Relaxed point defects in MgMoO4 (C2/m)

Each is one defect in a periodic cell, named by the atoms that it adds and removes. Nearby atoms may have rearranged, and its site needn't be the most stable one. Unless it was free, the lattice is the bulk crystal's, which may come from another functional.

One interstitial S atom (Mg16Mo16O64S, charge +4), loosely relaxed in r2SCAN:
97
Lattice="-8.2762 0 -6.6548 2.0125 -9.2765 -6.7479 -2.0125 -9.2765 6.7479" pbc="T T T"
O -6.517 -10.646 -11.366
O -6.39 -7.832 -11.408
Mg -4.934 -9.362 -11.006
Mo -7.177 -11.567 -9.957
O -6.328 -5.853 -9.604
O -5.923 -12.529 -9.253
O -5.611 -9.386 -9.086
Mo -5.297 -9.255 -7.357
O -4.413 -13.933 -7.104
O 0.601 -9.349 -7.012
O -4.51 -7.75 -7.009
O -4.316 -10.612 -6.896
O -4.412 -4.654 -6.836
Mg -8.089 -16.805 -6.679
Mg -3.114 -12.235 -6.718
Mg -8.077 -11.067 -6.67
O -1.838 -8.044 -6.606
Mg -8.248 -7.577 -6.601
Mg -3.082 -6.39 -6.611
Mg -8.249 -1.733 -6.604
O -6.922 -3.226 -6.455
O -6.876 -9.32 -6.395
O -6.912 -6.09 -6.445
O -6.67 -15.296 -6.281
O -6.651 -12.554 -6.274
O -1.719 -10.837 -6.102
Mo -0.887 -9.334 -6.001
Mo -6.067 -4.654 -5.983
Mo -5.703 -13.933 -5.868
O -4.1 -15.21 -4.843
O -4.058 -12.666 -4.835
O -8.398 -10.756 -4.649
O -8.536 -7.937 -4.615
O -3.237 -6.162 -4.608
O -3.235 -3.146 -4.606
Mg -6.943 -9.226 -4.253
O -0.419 -6.09 -4.268
Mg -1.913 -4.655 -4.28
O -5.837 -4.646 -4.253
Mg -1.527 -13.914 -4.248
O -0.573 -8.882 -4.213
O -5.446 -7.86 -4.07
O -5.446 -1.45 -4.076
O -0.12 -12.571 -4.005
O -6.557 -13.922 -3.911
O -5.421 -17.412 -3.796
S -8.155 -13.934 -3.814
O -5.407 -10.46 -3.836
Mo 0.584 -7.324 -3.631
Mo -4.223 -16.267 -3.366
Mo -4.213 -11.597 -3.372
Mo -4.138 -7.038 -3.298
Mo -4.139 -2.27 -3.301
Mo -9.199 -7.005 -3.216
O -2.688 -17.008 -3.038
O -2.685 -10.846 -3.029
O -8.361 -12.749 -2.849
O -3.012 -8.16 -2.563
O -3.015 -1.146 -2.566
O -2.415 -13.917 -2.468
O -7.943 -6.043 -2.514
Mg -6.431 -4.654 -2.38
Mg -1.436 -9.428 -2.35
O -7.598 -9.203 -2.332
O -2.329 -4.664 -2.304
Mg -6.125 -13.926 -1.991
O 0.183 -10.675 -2.014
O 0.221 -7.762 -1.97
O -4.868 -6.092 -1.964
O -4.864 -3.217 -1.965
O -4.868 -15.423 -1.915
O -4.875 -12.425 -1.918
Mo -2.13 -13.93 -0.708
Mo -7.303 -9.334 -0.601
Mo -2.196 -4.655 -0.555
O -1.233 -15.362 -0.29
O -1.216 -12.513 -0.274
O -1.412 -9.232 -0.261
O -6.528 -10.845 -0.248
O -6.319 -7.983 -0.129
O -1.335 -6.083 -0.1
O -1.346 -3.218 -0.111
Mg -5.125 -6.351 0.035
Mg -5.088 -12.193 0.137
O -3.856 -10.534 0.133
O -3.697 -13.926 0.259
O -8.889 -9.263 0.351
O -3.804 -4.656 0.455
O -3.725 -7.742 0.649
Mo -2.9 -9.249 0.745
O -2.436 -12.497 2.477
O -2.59 -9.709 2.532
O -2.148 -6.005 2.741
Mo -1.433 -11.265 3.118
Mg -3.455 -9.151 4.392
O -1.828 -7.912 4.724
O -1.785 -10.822 4.777

One interstitial S atom (Mg16Mo16O64S, charge -1, atomic moments summing to 0.7 μB), loosely relaxed in r2SCAN:
97
Lattice="-8.2762 0 -6.6548 2.0125 -9.2765 -6.7479 -2.0125 -9.2765 6.7479" pbc="T T T"
O -6.44 -7.871 -11.381
O -6.48 -10.694 -11.334
Mg -4.93 -9.291 -11.005
O -6.036 -5.984 -9.348
O -6.073 -12.6 -9.233
O -5.444 -9.162 -9.055
Mo -5.3 -9.287 -7.313
O 0.64 -9.241 -7.019
O -4.486 -13.922 -6.945
O -4.508 -10.784 -6.934
O -4.558 -4.651 -6.921
O -4.389 -7.916 -6.772
Mg -8.27 -16.888 -6.662
Mg -3.103 -12.255 -6.704
Mg -8.26 -10.949 -6.686
Mg -3.191 -6.272 -6.662
O -6.762 -3.033 -6.651
Mg -8.244 -1.641 -6.671
O -6.875 -6.162 -6.632
O -6.954 -15.352 -6.458
O -1.882 -10.63 -6.549
O -1.775 -7.752 -6.518
O -6.945 -12.476 -6.427
O -6.911 -9.272 -6.404
Mo -0.964 -9.226 -6.101
Mo -6.247 -4.616 -6.051
Mo -6.08 -13.92 -6.013
O -3.34 -15.339 -4.666
O -3.369 -12.508 -4.67
O -8.459 -10.674 -4.643
O -8.497 -7.835 -4.619
O -3.292 -6.048 -4.598
O -3.301 -3.234 -4.608
O -0.782 -9.241 -4.357
O -5.893 -13.938 -4.265
Mg -1.851 -13.912 -4.269
Mg -6.947 -9.264 -4.274
O -5.901 -4.631 -4.318
Mg -1.772 -4.634 -4.233
O -0.232 -5.987 -4.111
O -5.345 -17.252 -4.042
O -5.361 -10.581 -4.032
O -5.446 -7.893 -4.047
O -5.428 -1.381 -4.037
O -0.519 -12.455 -3.891
Mo 0.969 -11.669 -3.394
Mo 1.005 -6.977 -3.396
Mo -4.147 -16.228 -3.313
Mo -4.16 -11.612 -3.315
Mo -4.16 -6.973 -3.321
Mo -4.156 -2.321 -3.314
O -2.88 -17.18 -2.6
O -8.034 -12.572 -2.624
O -2.889 -10.67 -2.599
O -2.956 -8.018 -2.639
O -8.07 -5.975 -2.551
O -2.945 -1.289 -2.621
Mg -1.341 -9.308 -2.412
Mg -6.503 -4.637 -2.354
Mg -6.521 -13.925 -2.308
O -2.516 -13.946 -2.348
O -7.491 -9.345 -2.322
O -2.208 -4.591 -2.243
O 0.285 -10.661 -2.061
O 0.181 -7.892 -2.086
O -5.014 -15.365 -1.983
O -5.016 -12.486 -1.985
O -4.944 -6.045 -1.991
O -4.955 -3.241 -1.988
Mo -2.212 -13.924 -0.618
Mo -7.312 -9.25 -0.576
Mo -2.063 -4.697 -0.484
O -1.533 -6.383 -0.36
O -1.38 -9.335 -0.282
O -1.393 -2.997 -0.262
O -1.324 -15.363 -0.222
O -1.313 -12.485 -0.248
O -6.534 -7.747 -0.2
O -6.372 -10.61 -0.06
Mg -0.005 -7.627 -0.038
Mg -5.108 -6.309 0.044
Mg -5.209 -12.29 0.08
O -3.922 -7.97 0.195
O -3.789 -13.919 0.329
O -3.771 -10.838 0.259
O -3.719 -4.654 0.332
O -8.912 -9.27 0.351
Mo -2.975 -9.35 0.651
S -0.435 -4.451 1.405
O -2.781 -9.297 2.398
O -2.236 -12.568 2.62
O -2.407 -6.038 2.789
Mo -1.003 -11.58 3.343
Mo -1.042 -6.949 3.378
Mg -3.362 -9.281 4.346
O -1.825 -10.675 4.662
O -1.772 -7.905 4.711

One interstitial S atom (Mg16Mo16O64S, charge +1, atomic moments summing to 0.9 μB), loosely relaxed in r2SCAN:
97
Lattice="-8.2762 0 -6.6548 2.0125 -9.2765 -6.7479 -2.0125 -9.2765 6.7479" pbc="T T T"
O -6.361 -10.742 -11.452
O -6.427 -7.879 -11.331
Mg -4.882 -9.288 -11.057
Mo -6.974 -11.353 -9.873
O -6.041 -5.97 -9.326
O -5.885 -12.526 -9.179
O -5.679 -9.719 -9.16
Mo -5.351 -9.381 -7.402
O -4.514 -7.884 -7.207
O 0.64 -9.269 -6.992
O -4.504 -4.634 -6.962
O -4.478 -13.914 -6.919
O -4.424 -10.703 -6.811
Mg -3.108 -12.27 -6.696
Mg -8.249 -7.616 -6.712
Mg -3.158 -6.331 -6.719
O -1.766 -10.776 -6.493
O -1.883 -7.899 -6.476
O -6.923 -6.097 -6.466
O -6.95 -3.203 -6.477
O -6.951 -15.366 -6.44
O -6.959 -12.473 -6.449
O -6.884 -9.334 -6.422
Mo -0.953 -9.308 -6.062
Mo -6.092 -13.915 -6.021
Mo -6.089 -4.641 -6.024
O -8.368 -7.816 -4.702
O -3.327 -6.064 -4.693
O -3.318 -3.218 -4.687
O -3.322 -15.367 -4.643
O -3.314 -12.471 -4.641
O -8.444 -10.679 -4.584
O -5.887 -13.909 -4.278
Mg -1.931 -13.925 -4.301
Mg -6.892 -9.27 -4.306
O -0.71 -9.319 -4.319
O -5.857 -4.631 -4.281
Mg -1.82 -4.645 -4.309
O -5.325 -7.963 -4.085
O -0.283 -5.999 -4.062
O -5.336 -1.328 -4.097
O -5.429 -17.221 -3.965
O 0.031 -12.676 -4.036
O -5.433 -10.623 -3.975
Mo 0.997 -6.956 -3.381
Mo -4.158 -16.243 -3.297
Mo -4.156 -11.591 -3.302
Mo -4.114 -6.959 -3.34
Mo -4.118 -2.318 -3.345
Mo -8.99 -7.201 -3.129
O -2.868 -1.335 -2.653
O -2.928 -17.219 -2.564
O -8.054 -12.582 -2.575
O -2.931 -10.604 -2.574
O -2.86 -7.932 -2.642
O -2.336 -13.925 -2.361
Mg -1.35 -9.3 -2.389
O -7.692 -8.835 -2.412
O -7.905 -6.023 -2.434
O -2.501 -4.666 -2.378
Mg -6.503 -13.913 -2.346
Mg -6.415 -4.639 -2.33
O 0.275 -7.944 -2.058
O -4.952 -15.308 -1.987
O -4.943 -12.522 -1.986
O 0.095 -10.78 -2.005
O -4.963 -6.099 -1.994
O -4.95 -3.182 -1.992
Mo -7.365 -9.178 -0.655
Mo -2.196 -13.918 -0.601
Mo -2.167 -4.644 -0.649
O -6.53 -10.677 -0.461
O -1.285 -6.133 -0.405
O -1.307 -3.138 -0.432
O -1.372 -9.286 -0.244
O -1.363 -15.354 -0.107
O -1.371 -12.474 -0.115
O -6.437 -7.86 -0.058
Mg 0.017 -1.667 -0.061
Mg -0.045 -16.855 0.037
Mg -5.166 -12.224 0.031
Mg -0.048 -10.978 0.036
Mg -5.127 -6.288 0.049
O -3.777 -7.776 0.245
O -3.8 -13.919 0.288
O -3.897 -10.652 0.279
O -8.899 -9.227 0.324
O -3.763 -4.645 0.324
Mo -2.965 -9.242 0.686
S -1.205 -4.636 1.964
O -2.722 -9.219 2.428
O -2.298 -12.562 2.692
O -1.985 -5.878 2.697
Mo -1.018 -11.601 3.368
Mg -3.364 -9.251 4.358
O -1.74 -10.608 4.687
O -1.919 -7.772 4.744

One interstitial S atom (Mg16Mo16O64S, charge +3, atomic moments summing to 0.7 μB), loosely relaxed in r2SCAN:
97
Lattice="-8.2762 0 -6.6548 2.0125 -9.2765 -6.7479 -2.0125 -9.2765 6.7479" pbc="T T T"
O -6.432 -10.755 -11.448
O -6.409 -7.894 -11.327
Mg -4.845 -9.235 -11.077
Mo -6.833 -11.225 -9.789
O -6.058 -5.975 -9.329
O -5.84 -12.497 -9.206
O -5.668 -9.718 -9.169
Mo -5.349 -9.328 -7.363
O -4.528 -7.84 -7.173
O 0.648 -9.258 -7.006
O -4.522 -4.635 -6.968
O -4.475 -13.913 -6.935
O -4.42 -10.642 -6.791
Mg -3.105 -12.246 -6.686
Mg -3.142 -6.302 -6.722
O -6.939 -15.374 -6.497
O -6.949 -12.465 -6.504
O -1.759 -10.766 -6.495
O -1.893 -7.892 -6.49
O -6.963 -6.089 -6.459
O -6.982 -3.204 -6.471
O -6.886 -9.307 -6.418
Mo -0.954 -9.29 -6.071
Mo -6.1 -13.915 -6.045
Mo -6.105 -4.639 -6.035
O -3.339 -15.377 -4.659
O -3.331 -12.46 -4.656
O -8.439 -7.805 -4.698
O -3.348 -6.061 -4.699
O -3.339 -3.22 -4.694
O -8.428 -10.663 -4.581
Mg -1.806 -4.644 -4.352
O -5.919 -13.91 -4.305
Mg -2.024 -13.922 -4.313
Mg -6.857 -9.324 -4.328
O -0.704 -9.289 -4.33
O -5.899 -4.63 -4.284
O -5.376 -7.948 -4.101
O -0.281 -6.006 -4.085
O -5.385 -1.343 -4.11
O -5.409 -17.229 -3.955
O 0.117 -12.709 -3.982
O -5.415 -10.616 -3.965
Mo -4.134 -6.968 -3.365
Mo 0.989 -6.959 -3.391
Mo -4.136 -2.31 -3.369
Mo -4.149 -16.24 -3.285
Mo -4.148 -11.593 -3.29
Mo -8.844 -7.332 -3.041
O -2.884 -7.945 -2.673
O -2.891 -1.322 -2.682
O -2.91 -17.2 -2.552
O -8.069 -12.577 -2.579
O -2.915 -10.621 -2.561
O -7.853 -6.058 -2.461
Mg -6.517 -13.914 -2.359
O -2.344 -13.925 -2.381
Mg -1.381 -9.283 -2.414
O -7.68 -8.839 -2.42
O -2.479 -4.661 -2.44
Mg -6.316 -4.637 -2.313
O 0.104 -10.782 -2.054
O 0.269 -7.948 -2.057
O -4.96 -15.304 -1.993
O -4.952 -12.527 -1.991
O -4.944 -6.11 -1.983
O -4.932 -3.171 -1.981
Mo -2.224 -4.644 -0.716
Mo -2.201 -13.917 -0.621
Mo -7.363 -9.233 -0.614
O -6.542 -10.721 -0.425
O -1.364 -9.295 -0.258
O -1.336 -6.078 -0.291
O -1.353 -3.194 -0.313
O -1.362 -15.349 -0.13
O -1.373 -12.476 -0.141
Mg -0.019 -7.596 -0.08
Mg -0.026 -1.686 -0.083
Mg -5.149 -12.254 0.028
O -6.432 -7.92 -0.04
Mg -0.072 -16.841 0.052
Mg -0.076 -10.992 0.05
Mg -5.124 -6.311 0.059
O -3.771 -7.785 0.245
O -3.801 -13.919 0.278
O -3.906 -10.659 0.263
O -8.9 -9.253 0.33
O -3.748 -4.644 0.352
Mo -2.966 -9.259 0.675
S -1.105 -4.64 2.208
O -2.718 -9.252 2.417
O -2.295 -12.555 2.667
O -1.896 -5.849 2.761
Mo -1.026 -11.598 3.357
Mg -3.394 -9.268 4.334
O -1.747 -10.606 4.688
O -1.907 -7.773 4.697

One interstitial Zn atom (Mg16Mo16O64Zn, atomic moments summing to 1.8 μB), loosely relaxed in r2SCAN:
97
Lattice="-8.2762 0 -6.6548 2.0125 -9.2765 -6.7479 -2.0125 -9.2765 6.7479" pbc="T T T"
O -6.474 -10.709 -11.341
O -6.421 -7.875 -11.336
Mg -4.91 -9.308 -11.008
Mo -7.265 -6.961 -10.034
O -6.082 -12.59 -9.26
O -6.043 -5.953 -9.327
O -5.478 -9.317 -9.063
Mo -5.293 -9.329 -7.32
O -4.5 -13.896 -6.959
O 0.634 -9.276 -6.967
O -4.458 -4.6 -7.036
O -4.442 -10.772 -6.876
O -4.447 -7.889 -6.847
Mg -3.097 -12.264 -6.699
Mg -8.234 -7.646 -6.701
Mg -3.181 -6.284 -6.727
Mg -8.254 -16.88 -6.603
O -1.821 -7.812 -6.559
O -6.961 -12.445 -6.479
O -1.806 -10.711 -6.516
O -6.955 -15.319 -6.444
O -6.9 -9.35 -6.416
O -6.857 -6.168 -6.397
O -6.764 -2.891 -6.433
Mo -6.111 -4.488 -6.158
Mo -0.974 -9.249 -6.081
Mo -6.097 -13.877 -6.026
O -3.344 -15.337 -4.685
O -8.329 -7.888 -4.669
O -3.317 -6.084 -4.659
O -3.287 -12.497 -4.646
O -8.531 -10.742 -4.63
O -3.342 -3.272 -4.644
Zn -6.87 -6.528 -4.378
Mg -1.811 -13.932 -4.313
O -5.895 -13.844 -4.281
Mg -6.972 -9.411 -4.269
O -0.793 -9.217 -4.335
O -6.076 -4.657 -4.289
Mg -1.786 -4.661 -4.313
O -5.381 -17.225 -4.069
O -0.254 -12.608 -4.096
O -5.355 -10.602 -4.058
O -0.249 -6.009 -4.102
O -5.435 -7.891 -3.976
O -5.364 -1.339 -4.035
Mo 0.977 -11.62 -3.371
Mo -4.151 -16.238 -3.344
Mo -4.115 -11.584 -3.33
Mo -4.077 -6.936 -3.281
Mo -4.128 -2.326 -3.33
O -8.048 -6.093 -2.771
O -2.851 -1.35 -2.653
O -2.918 -17.223 -2.62
O -2.891 -10.586 -2.608
O -2.851 -7.91 -2.553
O -8.051 -12.573 -2.518
O -2.379 -13.998 -2.365
Mg -6.479 -13.896 -2.35
Mg -1.331 -9.273 -2.389
O -2.37 -4.74 -2.362
O -7.569 -9.399 -2.335
Mg -6.545 -4.594 -2.327
O 0.141 -10.701 -2.063
O 0.208 -7.88 -2.052
O -4.987 -15.342 -2.024
O -4.914 -12.466 -1.987
O -4.953 -6.023 -2.003
O -4.945 -3.219 -1.997
Mo -2.183 -13.951 -0.618
Mo -7.324 -9.263 -0.594
Mo -2.143 -4.681 -0.618
O -1.378 -9.267 -0.262
O -6.539 -7.75 -0.269
O -1.338 -12.491 -0.211
O -1.299 -6.128 -0.175
O -1.231 -3.256 -0.224
O -1.328 -15.372 -0.12
O -6.322 -10.594 -0.117
Mg -0.038 -10.955 -0.022
Mg -5.163 -6.298 0.032
Mg -0.007 -1.632 0.003
Mg -5.123 -12.236 0.07
O -3.878 -7.878 0.182
O -3.777 -13.925 0.307
O -3.752 -4.645 0.286
O -8.898 -9.272 0.367
O -3.725 -10.738 0.505
Mo -2.925 -9.216 0.737
O -2.62 -8.936 2.477
O -2.355 -6.029 2.545
O -2.266 -12.615 2.714
Mo -1.236 -7.102 3.319
Mo -1.027 -11.617 3.405
Mg -3.374 -9.252 4.388
O -1.88 -10.684 4.685
O -1.866 -7.869 4.828

One interstitial Zn atom (Mg16Mo16O64Zn, charge -2, atomic moments summing to 1.8 μB), loosely relaxed in r2SCAN:
97
Lattice="-8.2762 0 -6.6548 2.0125 -9.2765 -6.7479 -2.0125 -9.2765 6.7479" pbc="T T T"
O -6.408 -10.73 -11.388
O -6.446 -7.889 -11.376
Mg -4.917 -9.326 -11.024
Mo -7.228 -11.583 -9.991
O -6.024 -5.997 -9.366
O -5.948 -12.498 -9.179
O -5.52 -9.325 -9.086
Mo -5.314 -9.32 -7.338
O 0.635 -9.286 -7.003
O -4.531 -4.639 -6.973
O -4.504 -13.914 -6.907
O -4.48 -10.768 -6.872
O -4.418 -7.902 -6.911
Mg -3.123 -12.261 -6.68
Mg -8.241 -7.584 -6.667
Mg -3.206 -6.279 -6.713
Mg -8.241 -1.696 -6.668
O -1.839 -10.69 -6.5
O -1.801 -7.805 -6.547
O -6.785 -6.206 -6.527
O -6.786 -3.074 -6.54
O -6.967 -15.363 -6.413
O -6.972 -12.472 -6.414
O -6.904 -9.289 -6.407
Mo -0.961 -9.252 -6.084
Mo -6.103 -13.916 -5.998
Mo -6.194 -4.638 -5.948
Zn -8.702 -4.635 -4.92
O -3.264 -6.085 -4.696
O -3.262 -3.203 -4.693
O -3.321 -15.341 -4.643
O -3.324 -12.491 -4.645
O -8.46 -10.669 -4.624
O -8.424 -7.828 -4.633
Mg -1.785 -4.646 -4.36
O -5.891 -13.914 -4.251
Mg -1.778 -13.913 -4.297
Mg -6.925 -9.23 -4.275
O -0.763 -9.222 -4.338
O -5.719 -4.63 -4.211
O -0.265 -12.557 -4.073
O -0.241 -5.991 -4.122
O -5.393 -17.24 -4.043
O -5.391 -10.592 -4.042
O -5.374 -7.891 -4.025
O -5.37 -1.384 -4.029
Mo 0.998 -6.979 -3.4
Mo -4.153 -16.251 -3.326
Mo -4.153 -11.583 -3.325
Mo -4.127 -6.895 -3.326
Mo -4.13 -2.386 -3.331
Mo -9.24 -6.969 -3.242
O -2.91 -17.239 -2.617
O -8.042 -12.566 -2.618
O -2.908 -10.599 -2.615
O -2.895 -7.906 -2.616
O -2.895 -1.379 -2.621
O -2.451 -4.655 -2.473
O -2.407 -13.915 -2.373
Mg -1.347 -9.267 -2.392
O -7.964 -6.052 -2.432
Mg -6.527 -13.919 -2.298
O -7.528 -9.235 -2.337
Mg -6.47 -4.637 -2.325
O 0.18 -7.862 -2.052
O -4.975 -15.35 -2.003
O -4.978 -12.482 -2.001
O 0.141 -10.701 -2.017
O -4.944 -6.054 -1.942
O -4.939 -3.224 -1.943
Mo -2.233 -4.642 -0.712
Mo -2.183 -13.917 -0.631
Mo -7.323 -9.237 -0.589
O -1.378 -9.269 -0.251
O -1.354 -6.103 -0.254
O -1.352 -3.178 -0.266
O -1.326 -15.362 -0.191
O -1.331 -12.47 -0.188
O -6.423 -10.65 -0.158
O -6.495 -7.785 -0.126
Mg -0.005 -16.897 -0.003
Mg -5.215 -12.28 0.036
Mg -0.007 -10.936 -0.004
Mg -5.135 -6.293 0.068
O -3.809 -10.757 0.206
O -3.853 -7.866 0.248
O -3.779 -13.919 0.271
O -8.915 -9.268 0.337
O -3.78 -4.639 0.338
Mo -2.976 -9.305 0.665
O -2.778 -9.331 2.412
O -2.254 -12.572 2.63
O -2.271 -5.988 2.68
Mo -1.016 -11.581 3.348
Mg -3.362 -9.291 4.354
O -1.83 -10.692 4.692
O -1.868 -7.856 4.726

One interstitial Zn atom (Mg16Mo16O64Zn, charge -4, atomic moments summing to 1.8 μB), loosely relaxed in r2SCAN:
97
Lattice="-8.2762 0 -6.6548 2.0125 -9.2765 -6.7479 -2.0125 -9.2765 6.7479" pbc="T T T"
O -6.396 -10.742 -11.411
O -6.461 -7.899 -11.389
Mg -4.944 -9.38 -11.037
Mo -7.21 -11.62 -10.001
O -6.041 -6.002 -9.379
O -5.867 -12.398 -9.119
O -5.509 -9.282 -9.087
Mo -5.315 -9.33 -7.338
O 0.614 -9.268 -7.017
O -4.531 -4.637 -6.989
O -4.521 -13.914 -6.884
O -4.481 -10.784 -6.882
O -4.419 -7.924 -6.871
Mg -3.11 -12.281 -6.67
Mg -3.281 -6.237 -6.716
Mg -8.27 -1.727 -6.66
O -1.813 -7.78 -6.601
Mg -8.261 -7.549 -6.65
O -1.869 -10.658 -6.468
O -6.776 -6.25 -6.488
O -6.785 -3.025 -6.508
O -6.979 -15.362 -6.387
O -6.979 -12.467 -6.393
O -6.912 -9.304 -6.418
Mo -0.98 -9.216 -6.094
Mo -6.113 -13.913 -5.975
Mo -6.301 -4.632 -5.91
O -8.4 -7.817 -4.653
O -3.224 -6.1 -4.718
O -3.217 -3.183 -4.716
O -3.367 -15.347 -4.641
O -3.358 -12.492 -4.638
O -8.475 -10.658 -4.639
Mg -1.797 -4.642 -4.371
Mg -1.753 -13.919 -4.31
Mg -6.948 -9.179 -4.283
O -0.786 -9.131 -4.346
O -5.91 -13.909 -4.224
O -0.282 -12.543 -4.169
O -5.437 -17.257 -4.066
O -5.428 -10.58 -4.072
O -0.241 -5.988 -4.119
O -5.622 -4.601 -4.149
O -5.367 -7.859 -4.002
O -5.381 -1.425 -4.014
Mo 0.988 -6.995 -3.41
Mo -4.192 -16.274 -3.342
Mo -4.187 -11.561 -3.343
Mo -9.223 -6.921 -3.261
Mo -4.122 -6.839 -3.326
Mo -4.138 -2.446 -3.338
O -2.943 -17.271 -2.655
O -2.942 -10.559 -2.659
O -8.052 -12.552 -2.628
O -2.903 -7.872 -2.62
O -2.921 -1.409 -2.634
O -2.476 -4.663 -2.523
O -2.376 -13.916 -2.374
Mg -1.336 -9.289 -2.399
O -7.883 -6.142 -2.374
Mg -6.499 -4.634 -2.361
Mg -6.557 -13.914 -2.253
O -7.504 -9.301 -2.334
O 0.189 -7.879 -2.054
O -4.99 -15.366 -2.013
O -4.99 -12.462 -2.011
O 0.071 -10.771 -2.022
O -4.923 -6.047 -1.909
O -4.914 -3.231 -1.903
Mo -2.258 -4.648 -0.735
Mo -2.185 -13.918 -0.625
Mo -7.326 -9.233 -0.585
O -1.397 -9.281 -0.262
O -1.416 -6.159 -0.3
O -1.423 -3.127 -0.313
O -1.335 -15.36 -0.161
O -1.336 -12.476 -0.158
O -6.419 -10.623 -0.101
O -6.507 -7.768 -0.14
Mg -0.005 -16.896 -0.038
Mg -5.288 -12.32 0.033
Mg -0.011 -10.935 -0.031
O -3.814 -10.787 0.14
Mg -5.13 -6.278 0.074
O -3.784 -13.92 0.258
O -8.928 -9.257 0.324
O -3.894 -7.904 0.27
O -3.809 -4.646 0.363
Mo -2.997 -9.342 0.65
Zn -0.573 -4.623 1.776
O -2.81 -9.427 2.398
O -2.254 -12.573 2.631
O -2.315 -6.035 2.578
Mo -1.026 -11.563 3.339
Mg -3.351 -9.262 4.343
O -1.831 -10.674 4.689
O -1.93 -7.785 4.718

One interstitial Zn atom (Mg16Mo16O64Zn, charge -3, atomic moments summing to 0.9 μB), loosely relaxed in r2SCAN:
97
Lattice="-8.2762 0 -6.6548 2.0125 -9.2765 -6.7479 -2.0125 -9.2765 6.7479" pbc="T T T"
O -6.361 -10.746 -11.414
O -6.454 -7.892 -11.383
Mg -4.933 -9.357 -11.035
Mo -7.187 -11.613 -10.001
O -6.035 -5.999 -9.371
O -5.843 -12.412 -9.132
O -5.504 -9.297 -9.086
Mo -5.307 -9.328 -7.339
O 0.626 -9.268 -7.006
O -4.558 -4.639 -6.969
O -4.498 -13.916 -6.891
O -4.47 -10.775 -6.873
O -4.42 -7.91 -6.885
Mg -3.104 -12.275 -6.676
Mg -8.262 -7.575 -6.661
Mg -3.244 -6.258 -6.707
Mg -8.265 -1.705 -6.663
O -1.805 -7.783 -6.555
O -1.857 -10.667 -6.493
O -6.813 -6.204 -6.543
O -6.816 -3.076 -6.549
O -6.969 -15.357 -6.39
O -6.97 -12.477 -6.393
O -6.902 -9.302 -6.42
Mo -0.969 -9.231 -6.087
Mo -6.096 -13.916 -5.978
Mo -6.268 -4.638 -5.927
O -8.371 -7.812 -4.665
O -3.259 -6.086 -4.693
O -3.257 -3.196 -4.693
O -3.34 -15.34 -4.637
O -3.339 -12.494 -4.638
O -8.466 -10.665 -4.635
Mg -1.783 -4.64 -4.358
Mg -1.726 -13.917 -4.305
Mg -6.944 -9.2 -4.286
O -0.765 -9.187 -4.342
O -5.9 -13.915 -4.229
O -0.254 -12.539 -4.173
O -5.732 -4.632 -4.207
O -5.417 -17.235 -4.053
O -5.416 -10.599 -4.052
O -0.237 -5.991 -4.11
O -5.342 -7.901 -4.002
O -5.346 -1.38 -4.005
Mo 0.995 -6.992 -3.402
Mo -4.174 -16.253 -3.33
Mo -4.172 -11.582 -3.331
Mo -9.197 -6.945 -3.253
Mo -4.097 -6.899 -3.311
Mo -4.101 -2.381 -3.315
O -2.931 -17.243 -2.627
O -8.048 -12.556 -2.622
O -2.929 -10.59 -2.629
O -2.864 -7.912 -2.613
O -2.867 -1.369 -2.617
O -2.44 -4.648 -2.497
O -2.369 -13.915 -2.369
Mg -1.31 -9.32 -2.391
O -7.855 -6.144 -2.384
Mg -6.55 -13.915 -2.269
O -7.515 -9.261 -2.337
Mg -6.492 -4.639 -2.328
O 0.195 -7.886 -2.056
O -4.983 -15.35 -1.997
O -4.983 -12.481 -1.997
O 0.102 -10.776 -2.011
O -4.904 -6.05 -1.934
O -4.901 -3.231 -1.933
Mo -2.231 -4.641 -0.723
Mo -2.189 -13.916 -0.618
Mo -7.319 -9.229 -0.59
O -1.385 -9.286 -0.257
O -1.386 -6.141 -0.302
O -1.391 -3.137 -0.312
O -1.338 -15.353 -0.151
O -1.34 -12.478 -0.15
O -6.431 -10.645 -0.133
O -6.485 -7.781 -0.125
Mg -0.002 -16.887 -0.024
Mg -5.254 -12.298 0.042
Mg -0.003 -10.946 -0.023
Mg -5.118 -6.281 0.072
O -3.815 -10.775 0.191
O -3.794 -13.917 0.274
O -8.915 -9.256 0.327
O -3.871 -7.89 0.25
O -3.785 -4.642 0.346
Mo -2.983 -9.324 0.66
Zn -0.55 -4.644 1.792
O -2.781 -9.368 2.405
O -2.25 -12.566 2.64
O -2.263 -6.018 2.575
Mo -1.018 -11.564 3.346
Mg -3.324 -9.237 4.356
O -1.819 -10.668 4.691
O -1.91 -7.782 4.736
